Relaxed structures from a DFT study of a Si vacancy near the interface of SiO2 on the polar faces of 4H-SiC

They can include metastable forms and reference structures, such as a clean host or a free molecule. Learned potentials proposed many of the starting structures, and made any amorphous part.

A periodic cell (C91H8O63Si119, charge +2), relaxed in r2SCAN:
281
Lattice="11.0972 0 0 -0.4268 11.089 0 -0.8096 0.6209 25.9901" pbc="T T T"
C 4.076 4.641 0.502
C 4.95 1.64 0.645
C 3.19 7.628 0.625
C 6.182 6.866 0.706
C 8.304 9.029 0.72
C 10.874 0.112 0.778
C 7.98 1.036 0.75
C 1.902 2.387 0.77
C 10.027 3.04 0.814
C 7.051 3.89 0.778
C 0.983 5.307 0.751
C 9.2 6.067 0.831
C 0.205 8.288 0.82
C 5.333 9.818 0.791
C 2.342 10.565 0.758
Si 3.647 2.907 1.221
Si 2.769 5.857 1.161
Si 6.613 2.176 1.34
Si 5.755 5.133 1.283
Si 4.899 8.085 1.32
Si 1.921 8.824 1.321
Si 7.062 10.32 1.279
Si 4.062 11.049 1.347
Si 1.483 0.661 1.366
Si 0.616 3.58 1.389
Si 8.752 4.314 1.393
Si 7.875 7.324 1.36
Si 10.015 9.504 1.375
Si 9.648 1.351 1.514
Si -0.219 6.592 1.459
C 2.757 5.85 3.128
C 6.614 2.152 3.235
C 3.64 2.911 3.159
C 5.746 5.119 3.194
C 4.896 8.071 3.211
C 1.941 8.807 3.237
C 7.07 10.302 3.219
C 4.067 11.042 3.235
C 1.504 0.68 3.277
C 0.626 3.612 3.275
C 8.748 4.352 3.272
C -0.227 6.595 3.334
C 7.901 7.331 3.261
C 10.06 9.533 3.299
C 9.616 1.357 3.372
Si 3.23 1.196 3.838
Si 5.332 3.394 3.834
Si 2.352 4.131 3.815
Si 4.458 6.342 3.815
Si 1.506 7.075 3.845
Si 6.598 8.566 3.836
Si 3.647 9.315 3.845
Si 0.687 10.039 3.834
Si 6.204 0.432 3.853
Si 0.222 1.898 3.917
Si 8.314 2.623 3.893
Si 10.449 4.852 3.898
Si 7.455 5.596 3.852
Si 9.586 7.854 3.933
Si 8.765 10.703 3.941
C 6.212 0.416 5.749
C 3.228 1.181 5.742
C 5.332 3.384 5.739
C 2.341 4.136 5.73
C 7.463 5.597 5.747
C 4.447 6.345 5.724
C 1.473 7.124 5.74
C 6.572 8.556 5.74
C 3.628 9.327 5.74
C 0.215 1.862 5.79
C 8.328 2.588 5.774
C 10.437 4.887 5.776
C 9.581 8.031 5.884
C 8.853 10.56 5.885
Si 1.551 0.721 6.395
Si 9.604 1.338 6.419
Si 6.603 2.139 6.385
Si 3.629 2.917 6.39
Si 0.643 3.646 6.388
Si 8.738 4.345 6.382
Si 5.731 5.115 6.365
Si 2.759 5.857 6.386
Si -0.229 6.634 6.405
Si 7.818 7.328 6.392
Si 4.872 8.056 6.377
Si 1.957 8.82 6.364
Si 6.99 10.242 6.424
Si 4.073 11.034 6.395
C 9.576 9.402 6.565
C 9.944 9.513 8.033
C 8.717 4.35 8.248
C 5.71 5.108 8.242
C 7.832 7.32 8.244
C 1.866 8.826 8.233
C 1.461 0.638 8.252
C 9.558 1.393 8.261
C 6.57 2.126 8.259
C 3.601 2.884 8.278
C 0.63 3.623 8.252
C 2.74 5.845 8.272
C -0.231 6.569 8.251
C 4.863 8.066 8.262
C 6.99 10.277 8.29
C 4.026 11.024 8.28
Si 6.977 3.856 8.848
Si 9.14 6.1 8.838
Si 0.154 8.294 8.838
Si 10.394 11.252 8.846
Si 7.853 0.921 8.93
Si 4.872 1.655 8.95
Si 1.896 2.405 8.919
Si 10.025 3.108 8.861
Si 4.018 4.609 8.925
Si 1.041 5.34 8.921
Si 6.13 6.82 8.906
Si 3.165 7.564 8.91
Si 8.228 9.024 8.903
Si 5.281 9.782 8.938
Si 2.325 10.525 8.915
C 10.034 3.09 10.71
C 6.965 3.846 10.691
C 9.14 6.113 10.673
C 0.161 8.309 10.733
C -0.688 11.25 10.742
C 7.859 0.921 10.823
C 1.887 2.401 10.814
C 4.017 4.609 10.822
C 1.032 5.341 10.815
C 6.142 6.828 10.788
C 3.165 7.572 10.806
C 8.285 9.043 10.777
C 5.291 9.782 10.825
C 2.314 10.524 10.786
C 4.864 1.65 10.866
Si 8.713 4.348 11.114
Si 1.451 0.666 11.396
Si 9.571 1.416 11.447
Si 5.751 5.089 11.405
Si -0.279 6.564 11.389
Si 7.861 7.29 11.396
Si 1.869 8.803 11.407
Si 9.997 9.54 11.39
Si 7.001 10.281 11.447
Si 6.588 2.164 11.466
Si 3.582 2.899 11.507
Si 0.585 3.619 11.465
Si 2.743 5.844 11.463
Si 4.878 8.06 11.475
Si 4.005 10.999 11.489
C 8.721 4.336 12.832
C 1.454 0.673 13.247
C 9.998 9.557 13.25
C 5.797 5.078 13.275
C -0.302 6.539 13.285
C 7.882 7.271 13.282
C 1.853 8.795 13.276
C 7.004 10.275 13.325
C 9.571 1.445 13.418
C 6.603 2.173 13.388
C 0.549 3.624 13.406
C 2.764 5.86 13.36
C 4.898 8.053 13.405
C 4 10.977 13.398
C 3.563 2.919 13.459
Si 7.619 5.435 13.81
Si 9.578 7.816 13.849
Si 8.341 2.875 13.891
Si 10.18 4.794 13.856
Si 4.536 6.296 13.936
Si 1.401 7.074 13.899
Si 0.598 10.045 13.883
Si 8.713 10.774 13.932
Si 6.15 0.425 13.976
Si 3.142 1.144 13.961
Si 0.21 1.87 13.993
Si 5.33 3.41 13.975
Si 6.643 8.525 13.973
Si 3.532 9.212 14.037
Si 2.228 4.195 14.054
C 8.708 4.409 15.156
H 1.234 7.153 15.344
O 9.525 7.951 15.474
O 0.651 10.213 15.524
O 6.043 0.43 15.586
O 2.937 1.022 15.585
O 0.416 1.657 15.646
O 5.495 3.623 15.599
O 4.779 6.161 15.558
O 6.976 8.564 15.598
O 3.298 8.93 15.644
O 8.722 10.518 15.558
O 1.97 4.482 15.662
Si 8.474 9.009 16.142
Si 1.514 0.541 16.229
H 8.691 4.45 16.242
Si 5.171 4.912 16.535
H 10.394 1.77 17.11
Si 2.379 5.128 17.11
O 2.425 6.745 17.088
Si 3.064 8.24 17.119
Si 6.213 0.742 17.156
O 7.438 1.78 17.315
O 3.86 4.561 17.409
O 6.264 5.282 17.656
O 8.75 8.959 17.704
O 4.872 1.442 17.753
O 4.532 8.179 17.778
O 1.214 11.503 17.825
O 6.079 10.395 17.86
O 10.003 1.522 17.959
O 2.077 9.106 18.063
O 1.484 4.572 18.336
Si 8.595 2.156 18.386
O 8.719 3.778 18.506
Si 5.573 9.059 18.636
O 8.952 6.483 18.699
Si 8.386 7.985 18.944
Si 1.473 10.326 18.945
O 6.773 8.056 19.04
Si 4.551 2.21 19.152
O 2.987 2.595 19.285
Si 5.88 5.036 19.258
O 5.487 3.479 19.405
Si 8.701 5.077 19.481
O 0.058 10.021 19.65
Si 1.875 3.694 19.66
H 4.826 5.929 19.729
O 8.151 1.464 19.783
O 4.851 9.549 19.982
O 7.227 5.229 20.135
O 0.524 2.988 20.211
O 2.504 10.666 20.169
O 4.968 1.162 20.304
O 9.04 8.593 20.279
O 9.797 4.865 20.644
Si 4.057 10.76 20.672
Si 10.085 9.699 20.815
O 2.429 4.649 20.881
Si 8.668 1.173 21.279
Si -0.522 3.603 21.3
O 9.252 10.992 21.318
O 9.518 2.478 21.751
O 1.062 6.71 21.76
O -0.234 9.037 22.08
O 7.357 0.927 22.223
Si 1.649 5.251 22.172
O 4.522 10.659 22.229
O 0.402 4.231 22.505
Si 0.203 7.652 22.752
Si 5.63 11.511 23.063
O 9.98 6.808 23.222
O 2.536 5.511 23.512
O 5.236 1.555 23.851
O 8.836 4.474 24.142
O 1.153 7.934 24.051
O 4.142 3.708 24.229
O 9.797 2.046 24.342
O 5.101 5.994 24.32
O 3.961 8.189 24.28
O 6.71 8.243 24.296
O 2.422 10.13 24.343
O 6.174 10.647 24.316
O 0.018 11.234 24.347
O 2.628 1.604 24.376
O 8.731 10.38 24.353
Si 9.604 5.891 24.484
Si 3.693 5.183 24.591
Si 4.093 2.211 24.741
Si 5.346 7.516 24.818
Si 2.46 8.568 24.752
Si 7.336 9.675 24.838
Si 1.522 11.329 24.894
Si 9.652 11.632 24.887
Si 8.815 3.124 25.062
O 7.473 2.127 25.347
O -0.087 5.67 25.317
O 8.576 6.787 25.38
H 1 3.014 25.665
H 6.274 4.501 25.672
H -0.634 8.849 25.714
H 4.51 10.456 25.687

A periodic cell (C91H8O63Si119, charge +2), relaxed in r2SCAN:
281
Lattice="11.0972 0 0 -0.4268 11.089 0 -0.8096 0.6209 25.9901" pbc="T T T"
C 4.061 4.631 0.5
C 4.931 1.631 0.641
C 3.171 7.621 0.617
C 10.853 0.114 0.731
C 7.961 1.036 0.723
C 0.971 5.298 0.718
C 6.158 6.86 0.692
C 8.272 9.02 0.672
C 2.318 10.557 0.746
C 1.886 2.38 0.757
C 10.013 3.045 0.778
C 7.033 3.884 0.77
C 9.183 6.062 0.806
C 0.19 8.279 0.766
C 5.303 9.812 0.776
Si 3.628 2.895 1.222
Si 2.755 5.849 1.151
Si 7.037 10.316 1.238
Si 6.594 2.17 1.331
Si 5.738 5.125 1.279
Si 7.853 7.318 1.327
Si 4.875 8.081 1.314
Si 1.896 8.815 1.313
Si 9.983 9.493 1.295
Si 4.034 11.041 1.346
Si 1.458 0.656 1.353
Si 0.603 3.577 1.368
Si 8.737 4.31 1.375
Si -0.225 6.584 1.412
Si 9.636 1.357 1.47
C 2.749 5.84 3.117
C 6.598 2.144 3.228
C 3.619 2.891 3.162
C 5.732 5.108 3.192
C 7.876 7.319 3.231
C 4.87 8.069 3.21
C 1.895 8.804 3.224
C 10 9.516 3.172
C 7.039 10.301 3.185
C 4.038 11.031 3.236
C 1.464 0.661 3.257
C 9.606 1.375 3.325
C 0.616 3.612 3.257
C 8.737 4.348 3.258
C -0.224 6.578 3.283
Si 6.178 0.423 3.847
Si 3.186 1.169 3.845
Si 5.313 3.38 3.833
Si 2.343 4.122 3.81
Si 7.443 5.589 3.842
Si 4.448 6.335 3.811
Si 1.501 7.066 3.832
Si 9.585 7.827 3.817
Si 6.58 8.565 3.817
Si 0.589 10.015 3.807
Si 8.746 10.726 3.825
Si 0.212 1.902 3.902
Si 8.3 2.62 3.877
Si 10.441 4.849 3.879
Si 3.597 9.307 3.85
C 5.324 3.369 5.743
C 2.346 4.123 5.729
C 7.479 5.62 5.744
C 4.455 6.339 5.722
C 1.5 7.066 5.734
C 6.562 8.559 5.724
C 6.215 0.391 5.751
C 3.161 1.134 5.758
C 0.206 1.924 5.784
C 8.324 2.586 5.768
C 10.436 4.905 5.766
C 9.641 8.058 5.781
C 3.55 9.308 5.755
C 0.371 9.96 5.79
C 8.91 10.579 5.793
C 10.006 9.532 5.944
Si 7.878 7.387 6.346
Si 1.421 0.652 6.389
Si 9.632 1.345 6.371
Si 6.601 2.123 6.376
Si 3.606 2.879 6.382
Si 0.641 3.662 6.374
Si 8.742 4.352 6.368
Si 5.742 5.117 6.356
Si 2.769 5.837 6.376
Si -0.206 6.652 6.355
Si 4.851 8.064 6.363
Si 1.834 8.784 6.373
Si 7.067 10.228 6.38
Si 4.045 11.011 6.386
C 9.587 1.343 8.25
C 8.735 4.347 8.245
C 5.736 5.118 8.24
C -0.235 6.63 8.236
C 7.894 7.358 8.227
C 1.458 0.641 8.283
C 6.588 2.122 8.26
C 3.61 2.879 8.281
C 0.638 3.64 8.254
C 2.754 5.848 8.275
C 4.877 8.071 8.26
C 1.863 8.82 8.269
C 7.062 10.275 8.277
C 4.047 11.019 8.283
Si 6.994 3.856 8.845
Si 9.161 6.106 8.835
Si 7.875 0.92 8.929
Si 4.887 1.653 8.948
Si 1.905 2.411 8.931
Si 10.046 3.1 8.859
Si 4.034 4.61 8.922
Si 1.054 5.36 8.921
Si 6.159 6.839 8.894
Si 3.178 7.565 8.925
Si 5.314 9.779 8.93
Si 2.341 10.527 8.924
Si 0.212 8.291 8.97
Si 8.271 9.036 8.973
Si -0.653 11.295 8.98
C 10.049 3.088 10.714
C 6.983 3.849 10.692
C 9.16 6.117 10.679
C 7.879 0.924 10.832
C 1.905 2.41 10.829
C 4.035 4.614 10.825
C 1.045 5.349 10.822
C 6.169 6.835 10.784
C 3.188 7.575 10.823
C 0.188 8.302 10.821
C 8.303 9.046 10.826
C 5.317 9.787 10.827
C 2.331 10.528 10.805
C -0.668 11.27 10.829
C 4.88 1.654 10.871
Si 8.728 4.35 11.12
Si 1.488 0.679 11.435
Si 5.769 5.093 11.403
Si -0.267 6.551 11.429
Si 7.881 7.285 11.417
Si 1.908 8.81 11.447
Si 9.575 1.433 11.488
Si 6.602 2.169 11.47
Si 3.602 2.906 11.515
Si 0.601 3.622 11.473
Si 2.763 5.848 11.471
Si 4.903 8.065 11.48
Si 10.015 9.544 11.451
Si 7.015 10.293 11.47
Si 4.028 11.004 11.496
C 8.739 4.338 12.841
C 1.478 0.679 13.279
C 5.814 5.083 13.276
C -0.288 6.536 13.319
C 7.9 7.271 13.301
C 1.877 8.801 13.309
C 10.016 9.561 13.298
C 7.021 10.283 13.345
C 9.584 1.454 13.449
C 6.618 2.179 13.395
C 0.564 3.628 13.416
C 2.781 5.863 13.368
C 4.918 8.058 13.413
C 4.02 10.982 13.408
C 3.581 2.925 13.469
Si 7.633 5.436 13.82
Si 8.351 2.882 13.908
Si 10.193 4.792 13.876
Si 4.554 6.301 13.942
Si 1.422 7.075 13.92
Si 9.593 7.814 13.885
Si 0.621 10.05 13.917
Si 6.165 0.432 13.989
Si 3.167 1.151 13.983
Si 0.229 1.878 14.015
Si 5.346 3.417 13.982
Si 6.659 8.528 13.988
Si 8.726 10.781 13.966
Si 2.244 4.2 14.063
Si 3.558 9.219 14.057
C 8.715 4.409 15.168
H 1.257 7.154 15.364
O 9.53 7.95 15.508
O 6.046 0.434 15.596
O 2.961 1.031 15.608
O 5.513 3.632 15.606
O 4.796 6.167 15.563
O 6.985 8.567 15.613
O 0.672 10.224 15.555
O 8.728 10.523 15.589
O 0.439 1.671 15.666
O 1.978 4.491 15.668
O 3.324 8.94 15.662
Si 8.478 9.013 16.169
Si 1.536 0.556 16.252
H 8.692 4.45 16.254
Si 5.182 4.918 16.544
H 10.413 1.791 17.134
Si 2.387 5.136 17.117
O 2.437 6.752 17.097
Si 3.076 8.247 17.135
Si 6.22 0.743 17.166
O 7.445 1.785 17.309
O 3.868 4.565 17.41
O 6.27 5.29 17.668
O 8.747 8.966 17.731
O 1.652 0.428 17.846
O 4.88 1.441 17.764
O 4.541 8.177 17.794
O 6.088 10.395 17.867
O 10.005 1.524 17.968
O 2.085 9.115 18.071
O 1.488 4.581 18.338
Si 8.594 2.156 18.389
O 8.717 3.779 18.512
O 8.945 6.484 18.701
Si 5.577 9.065 18.65
Si 8.384 7.984 18.964
Si 1.469 10.328 18.957
O 6.772 8.061 19.065
Si 4.551 2.215 19.159
O 2.989 2.604 19.278
Si 5.882 5.039 19.27
O 5.492 3.481 19.408
Si 8.701 5.078 19.485
O 0.048 10.018 19.644
Si 1.876 3.699 19.662
H 4.826 5.929 19.741
O 8.135 1.453 19.774
O 4.842 9.563 19.984
O 7.23 5.23 20.146
O 0.524 2.989 20.205
O 2.49 10.667 20.187
O 4.954 1.169 20.316
O 9.042 8.583 20.299
O 9.805 4.872 20.64
Si 4.044 10.767 20.681
Si 10.082 9.7 20.82
O 2.429 4.651 20.884
Si 8.656 1.171 21.272
Si -0.523 3.603 21.293
O 9.243 10.993 21.313
O 9.506 2.482 21.725
O 1.052 6.708 21.751
O -0.227 9.046 22.08
O 7.343 0.931 22.215
Si 1.641 5.252 22.172
O 4.505 10.661 22.234
O 0.397 4.227 22.501
Si 0.193 7.65 22.745
Si 5.614 11.52 23.058
O 9.963 6.81 23.199
O 2.521 5.516 23.512
O 5.224 1.564 23.843
O 1.136 7.921 24.048
O 8.821 4.471 24.102
O 4.111 3.701 24.222
O 9.769 2.044 24.298
O 5.083 5.983 24.312
O 3.938 8.179 24.264
O 6.683 8.234 24.262
O 2.399 10.118 24.331
O 8.708 10.377 24.318
O 6.151 10.647 24.302
O 0.002 11.234 24.316
O 2.615 1.591 24.364
Si 9.59 5.885 24.457
Si 3.675 5.177 24.591
Si 4.073 2.204 24.738
Si 2.442 8.559 24.746
Si 5.324 7.508 24.801
Si 7.313 9.665 24.802
Si 9.633 11.633 24.848
Si 1.501 11.319 24.882
Si 8.797 3.125 25.027
O 7.452 2.134 25.321
O -0.098 5.659 25.284
O 8.555 6.773 25.353
H 0.995 3.012 25.651
H 6.253 4.495 25.664
H -0.614 8.828 25.661
H 4.463 10.446 25.672

A periodic cell (C91H8O63Si119, charge +4), relaxed in r2SCAN:
281
Lattice="11.0972 0 0 -0.4268 11.089 0 -0.8096 0.6209 25.9901" pbc="T T T"
C 4.044 4.609 0.499
C 4.923 1.609 0.644
C 3.16 7.611 0.634
C 7.965 1.013 0.73
C 0.957 5.261 0.707
C 6.152 6.834 0.702
C 8.273 8.995 0.709
C 10.845 0.065 0.787
C 1.876 2.345 0.763
C 10.007 3.007 0.786
C 7.019 3.856 0.764
C 9.186 6.021 0.786
C 0.183 8.259 0.817
C 5.312 9.797 0.797
C 2.317 10.538 0.767
Si 3.615 2.875 1.222
Si 2.75 5.843 1.16
Si 6.577 2.146 1.336
Si 5.719 5.102 1.276
Si 7.839 7.301 1.338
Si 4.869 8.069 1.325
Si 7.038 10.302 1.28
Si 1.452 0.625 1.389
Si 0.592 3.54 1.373
Si 8.725 4.271 1.369
Si -0.235 6.572 1.437
Si 1.891 8.812 1.353
Si 9.968 9.458 1.385
Si 4.03 11.026 1.359
Si 9.63 1.327 1.505
C 2.737 5.829 3.121
C 6.593 2.121 3.229
C 3.608 2.872 3.161
C 8.727 4.317 3.247
C 5.711 5.081 3.184
C 7.858 7.273 3.24
C 4.869 8.059 3.218
C 7.062 10.289 3.228
C 4.039 11.016 3.247
C 1.456 0.633 3.287
C 0.617 3.584 3.255
C -0.229 6.531 3.3
C 1.878 8.803 3.268
C 9.986 9.448 3.31
C 9.607 1.345 3.353
Si 5.298 3.357 3.829
Si 2.337 4.11 3.81
Si 7.416 5.54 3.827
Si 4.441 6.325 3.809
Si 1.495 7.061 3.84
Si 6.581 8.555 3.822
Si 6.178 0.405 3.863
Si 3.182 1.155 3.852
Si 0.214 1.881 3.919
Si 8.293 2.593 3.877
Si 10.435 4.796 3.867
Si 9.553 7.726 3.882
Si 3.594 9.298 3.865
Si 0.565 10.011 3.923
Si 8.773 10.707 3.943
C 5.311 3.359 5.735
C 2.342 4.13 5.728
C 10.423 4.828 5.747
C 7.438 5.552 5.72
C 4.445 6.344 5.717
C 1.454 7.092 5.734
C 6.619 8.559 5.72
C 6.217 0.388 5.756
C 3.185 1.149 5.76
C 0.212 1.913 5.798
C 8.301 2.591 5.763
C 3.568 9.308 5.761
C 0.398 10.02 5.888
C 8.928 10.633 5.891
Si -0.204 6.514 6.343
Si 7.819 7.267 6.321
Si 1.482 0.713 6.433
Si 9.616 1.423 6.414
Si 6.587 2.121 6.381
Si 3.61 2.889 6.387
Si 0.652 3.638 6.385
Si 8.721 4.327 6.371
Si 5.709 5.094 6.354
Si 2.757 5.845 6.381
Si 4.866 8.066 6.369
Si 1.856 8.812 6.421
Si 7.074 10.256 6.426
Si 4.056 11.016 6.397
C 10.125 9.971 6.569
C 10.036 9.613 8.039
C 8.732 4.372 8.239
C 5.734 5.129 8.23
C -0.235 6.628 8.195
C 7.907 7.36 8.176
C 1.496 0.704 8.3
C 9.583 1.423 8.267
C 6.586 2.14 8.259
C 3.621 2.905 8.282
C 0.646 3.655 8.258
C 2.761 5.864 8.268
C 4.897 8.082 8.252
C 1.926 8.819 8.281
C 7.017 10.303 8.287
C 4.046 11.037 8.286
Si 6.993 3.872 8.838
Si 9.166 6.127 8.811
Si 0.211 8.351 8.834
Si 8.317 9.091 8.834
Si -0.213 0.252 8.909
Si 7.876 0.943 8.928
Si 4.89 1.669 8.949
Si 1.926 2.438 8.941
Si 10.042 3.141 8.865
Si 4.04 4.628 8.92
Si 1.062 5.374 8.902
Si 6.172 6.851 8.867
Si 3.202 7.582 8.92
Si 5.314 9.8 8.928
Si 2.351 10.548 8.925
C 10.058 3.119 10.723
C 6.987 3.869 10.684
C 9.167 6.141 10.65
C 0.185 8.335 10.731
C 8.325 9.073 10.736
C 7.886 0.948 10.824
C 1.914 2.441 10.834
C 4.044 4.636 10.82
C 1.053 5.377 10.804
C 6.182 6.857 10.759
C 3.201 7.592 10.815
C 5.32 9.805 10.82
C 2.338 10.55 10.8
C -0.661 11.294 10.782
C 4.886 1.673 10.871
Si 8.722 4.39 11.106
Si 1.484 0.705 11.418
Si 5.774 5.123 11.392
Si -0.259 6.597 11.385
Si 7.892 7.332 11.37
Si 1.896 8.827 11.411
Si 10.02 9.569 11.392
Si 7.032 10.303 11.435
Si 9.587 1.452 11.473
Si 6.609 2.19 11.469
Si 3.609 2.931 11.522
Si 0.608 3.657 11.475
Si 2.768 5.873 11.465
Si 4.908 8.085 11.47
Si 4.03 11.022 11.495
C 8.766 4.344 12.828
C 1.486 0.698 13.262
C 5.836 5.098 13.263
C -0.275 6.56 13.28
C 7.918 7.29 13.259
C 1.88 8.813 13.279
C 10.027 9.577 13.251
C 7.037 10.292 13.315
C 9.598 1.468 13.434
C 6.634 2.195 13.389
C 0.579 3.65 13.41
C 2.793 5.878 13.361
C 4.933 8.07 13.398
C 4.029 10.993 13.403
C 3.596 2.942 13.47
Si 7.641 5.47 13.813
Si 8.36 2.905 13.91
Si 10.205 4.826 13.869
Si 4.56 6.322 13.946
Si 1.421 7.099 13.913
Si 9.602 7.842 13.855
Si 0.621 10.071 13.9
Si 6.176 0.446 13.989
Si 3.171 1.17 13.987
Si 0.236 1.9 14.022
Si 5.357 3.438 13.992
Si 6.67 8.549 13.975
Si 8.736 10.795 13.951
Si 2.249 4.224 14.076
Si 3.556 9.232 14.053
C 8.72 4.452 15.153
H 1.247 7.169 15.356
O 9.546 7.965 15.475
O 0.669 10.238 15.533
O 6.066 0.442 15.59
O 2.962 1.035 15.604
O 5.538 3.656 15.604
O 4.813 6.178 15.556
O 7.003 8.571 15.59
O 3.316 8.936 15.646
O 8.744 10.528 15.567
O 0.449 1.688 15.661
O 1.972 4.507 15.67
H 8.694 4.5 16.24
Si 8.495 9.02 16.159
Si 1.536 0.562 16.255
Si 5.192 4.935 16.555
Si 2.388 5.144 17.128
O 2.435 6.758 17.086
Si 3.076 8.253 17.135
Si 6.235 0.745 17.171
H 10.45 1.842 17.2
O 7.464 1.781 17.308
O 3.871 4.571 17.398
O 6.277 5.307 17.674
O 8.766 8.96 17.715
O 1.648 0.431 17.843
O 4.894 1.445 17.759
O 4.546 8.184 17.776
O 6.101 10.391 17.852
O 10.014 1.518 17.996
O 2.084 9.126 18.059
O 1.494 4.578 18.344
Si 8.601 2.161 18.402
O 8.727 3.784 18.497
Si 5.587 9.062 18.64
O 8.962 6.484 18.694
Si 8.395 7.982 18.954
O 6.783 8.056 19.04
Si 1.473 10.333 18.959
Si 4.565 2.215 19.16
O 3.002 2.603 19.278
Si 5.894 5.045 19.28
O 5.502 3.485 19.402
Si 8.714 5.079 19.48
Si 1.885 3.691 19.667
O 0.056 10.022 19.653
O 8.131 1.472 19.791
H 4.836 5.932 19.753
O 4.855 9.56 19.974
O 7.246 5.232 20.148
O 0.536 2.979 20.215
O 2.503 10.669 20.18
O 4.972 1.166 20.313
O 9.044 8.588 20.289
O 9.815 4.862 20.636
Si 4.058 10.763 20.671
Si 10.081 9.704 20.818
O 2.432 4.648 20.889
Si 8.66 1.175 21.283
Si -0.518 3.594 21.296
O 9.242 10.994 21.319
O 9.515 2.479 21.753
O 1.056 6.712 21.758
O -0.241 9.044 22.088
O 7.355 0.928 22.242
Si 1.638 5.251 22.167
O 4.514 10.649 22.229
O 0.393 4.231 22.51
Si 0.187 7.651 22.741
Si 5.62 11.5 23.06
O 9.959 6.794 23.195
O 2.511 5.514 23.519
O 5.223 1.532 23.865
O 8.818 4.438 24.119
O 1.116 7.921 24.063
O 4.102 3.68 24.226
O 9.77 1.993 24.342
O 5.083 5.958 24.326
O 3.93 8.154 24.283
O 6.693 8.2 24.301
O 6.151 10.617 24.311
O 2.597 1.578 24.38
Si 9.585 5.856 24.431
O 2.416 10.109 24.356
O 8.713 10.329 24.352
O -0.002 11.186 24.357
Si 3.667 5.157 24.58
Si 4.063 2.182 24.733
Si 5.316 7.485 24.806
Si 2.431 8.546 24.751
Si 7.308 9.642 24.822
Si 1.501 11.299 24.898
Si 9.632 11.58 24.885
Si 8.795 3.086 25.036
O 7.443 2.097 25.341
O -0.114 5.675 25.298
O 8.572 6.753 25.365
H 0.981 2.962 25.656
H 6.236 4.461 25.658
H -0.644 8.836 25.711
H 4.493 10.44 25.692
